Relaxed structures: SrRu2SiP

In SrRu2SiP, every Sr atom was replaced by Ca, Ba or La. Each began in the structure of SrRu2SiP, and the atoms and the lattice relaxed within its symmetry.

SrRu2SiP (I4mm), relaxed in AM05 (VASP):
{"group": "I4mm", "cell": {"a": 4.118, "c": 10.191}, "sites": [["P", "2a", 0, 0, 0.3609], ["Ru", "4b", 0, 0.5, 0.2564], ["Si", "2a", 0, 0, 0.6435], ["Sr", "2a", 0, 0, 0.002]]}

SrRu2SiP (I4mm), relaxed in revTPSS (VASP):
{"group": "I4mm", "cell": {"a": 4.127, "c": 10.275}, "sites": [["P", "2a", 0, 0, 0.361], ["Ru", "4b", 0, 0.5, 0.2561], ["Si", "2a", 0, 0, 0.6444], ["Sr", "2a", 0, 0, 0.0017]]}

SrRu2SiP (I4mm), relaxed in mBEEF (VASP):
{"group": "I4mm", "cell": {"a": 4.121, "c": 10.668}, "sites": [["P", "2a", 0, 0, 0.3537], ["Ru", "4b", 0, 0.5, 0.2559], ["Si", "2a", 0, 0, 0.6524], ["Sr", "2a", 0, 0, 0.0015]]}

CaRu2SiP (I4mm), relaxed in PBEsol (our DFT code):
{"group": "I4mm", "cell": {"a": 4.09, "c": 9.581}, "sites": [["Ca", "2a", 0, 0, 0.003], ["P", "2a", 0, 0, 0.3699], ["Ru", "4b", 0, 0.5, 0.2566], ["Si", "2a", 0, 0, 0.6332]]}

CaRu2SiP (I4mm), relaxed in AM05 (VASP):
{"group": "I4mm", "cell": {"a": 4.086, "c": 9.567}, "sites": [["Ca", "2a", 0, 0, 0.0031], ["P", "2a", 0, 0, 0.3701], ["Ru", "4b", 0, 0.5, 0.2566], ["Si", "2a", 0, 0, 0.6327]]}

CaRu2SiP (I4mm), relaxed in revTPSS (VASP):
{"group": "I4mm", "cell": {"a": 4.094, "c": 9.616}, "sites": [["Ca", "2a", 0, 0, 0.0028], ["P", "2a", 0, 0, 0.3709], ["Ru", "4b", 0, 0.5, 0.2563], ["Si", "2a", 0, 0, 0.6328]]}

CaRu2SiP (I4mm), relaxed in mBEEF (VASP):
{"group": "I4mm", "cell": {"a": 4.099, "c": 9.641}, "sites": [["Ca", "2a", 0, 0, 0.0031], ["P", "2a", 0, 0, 0.369], ["Ru", "4b", 0, 0.5, 0.2561], ["Si", "2a", 0, 0, 0.635]]}

BaRu2SiP (I4mm), relaxed in AM05 (VASP):
{"group": "I4mm", "cell": {"a": 4.133, "c": 11.28}, "sites": [["Ba", "2a", 0, 0, 0.0002], ["P", "2a", 0, 0, 0.347], ["Ru", "4b", 0, 0.5, 0.2568], ["Si", "2a", 0, 0, 0.6585]]}

BaRu2SiP (I4mm), relaxed in revTPSS (VASP):
{"group": "I4mm", "cell": {"a": 4.144, "c": 11.35}, "sites": [["Ba", "2a", 0, 0, 0], ["P", "2a", 0, 0, 0.3472], ["Ru", "4b", 0, 0.5, 0.2565], ["Si", "2a", 0, 0, 0.659]]}

BaRu2SiP (I4mm), relaxed in mBEEF (VASP):
{"group": "I4mm", "cell": {"a": 4.132, "c": 11.803}, "sites": [["Ba", "2a", 0, 0, 0], ["P", "2a", 0, 0, 0.3419], ["Ru", "4b", 0, 0.5, 0.2565], ["Si", "2a", 0, 0, 0.6644]]}

LaRu2SiP (I4mm), relaxed in r2SCAN (our DFT code):
{"group": "I4mm", "cell": {"a": 4.149, "c": 10.136}, "sites": [["La", "2a", 0, 0, 0.0006], ["P", "2a", 0, 0, 0.3635], ["Ru", "4b", 0, 0.5, 0.2563], ["Si", "2a", 0, 0, 0.6426]]}

LaRu2SiP (I4mm), relaxed in AM05 (VASP):
{"group": "I4mm", "cell": {"a": 4.118, "c": 9.902}, "sites": [["La", "2a", 0, 0, 0.0011], ["P", "2a", 0, 0, 0.3678], ["Ru", "4b", 0, 0.5, 0.2567], ["Si", "2a", 0, 0, 0.6369]]}

LaRu2SiP (I4mm), relaxed in revTPSS (VASP):
{"group": "I4mm", "cell": {"a": 4.131, "c": 9.937}, "sites": [["La", "2a", 0, 0, 0.0011], ["P", "2a", 0, 0, 0.3683], ["Ru", "4b", 0, 0.5, 0.2563], ["Si", "2a", 0, 0, 0.6371]]}

LaRu2SiP (I4mm), relaxed in mBEEF (VASP):
{"group": "I4mm", "cell": {"a": 4.127, "c": 9.989}, "sites": [["La", "2a", 0, 0, 0.0008], ["P", "2a", 0, 0, 0.3659], ["Ru", "4b", 0, 0.5, 0.2562], ["Si", "2a", 0, 0, 0.6402]]}

CaRu2SiP (I4mm), held on the lattice of SrRu2SiP, relaxed in r2SCAN (our DFT code):
{"group": "I4mm", "cell": {"a": 4.14, "c": 10.517}, "sites": [["Ca", "2a", 0, 0, 0.0018], ["P", "2a", 0, 0, 0.358], ["Ru", "4b", 0, 0.5, 0.2561], ["Si", "2a", 0, 0, 0.6472]]}

CaRu2SiP (I4mm), held on the lattice of SrRu2SiP, relaxed in PBEsol (our DFT code):
{"group": "I4mm", "cell": {"a": 4.121, "c": 10.18}, "sites": [["Ca", "2a", 0, 0, 0.0022], ["P", "2a", 0, 0, 0.3632], ["Ru", "4b", 0, 0.5, 0.2565], ["Si", "2a", 0, 0, 0.6408]]}

CaRu2SiP (I4mm), held on the lattice of SrRu2SiP, relaxed in AM05 (VASP):
{"group": "I4mm", "cell": {"a": 4.118, "c": 10.191}, "sites": [["Ca", "2a", 0, 0, 0.0023], ["P", "2a", 0, 0, 0.3631], ["Ru", "4b", 0, 0.5, 0.2565], ["Si", "2a", 0, 0, 0.6407]]}

CaRu2SiP (I4mm), held on the lattice of SrRu2SiP, relaxed in revTPSS (VASP):
{"group": "I4mm", "cell": {"a": 4.127, "c": 10.275}, "sites": [["Ca", "2a", 0, 0, 0.002], ["P", "2a", 0, 0, 0.3634], ["Ru", "4b", 0, 0.5, 0.2561], ["Si", "2a", 0, 0, 0.6415]]}

CaRu2SiP (I4mm), held on the lattice of SrRu2SiP, relaxed in mBEEF (VASP):
{"group": "I4mm", "cell": {"a": 4.121, "c": 10.662}, "sites": [["Ca", "2a", 0, 0, 0.001], ["P", "2a", 0, 0, 0.3561], ["Ru", "4b", 0, 0.5, 0.256], ["Si", "2a", 0, 0, 0.6501]]}
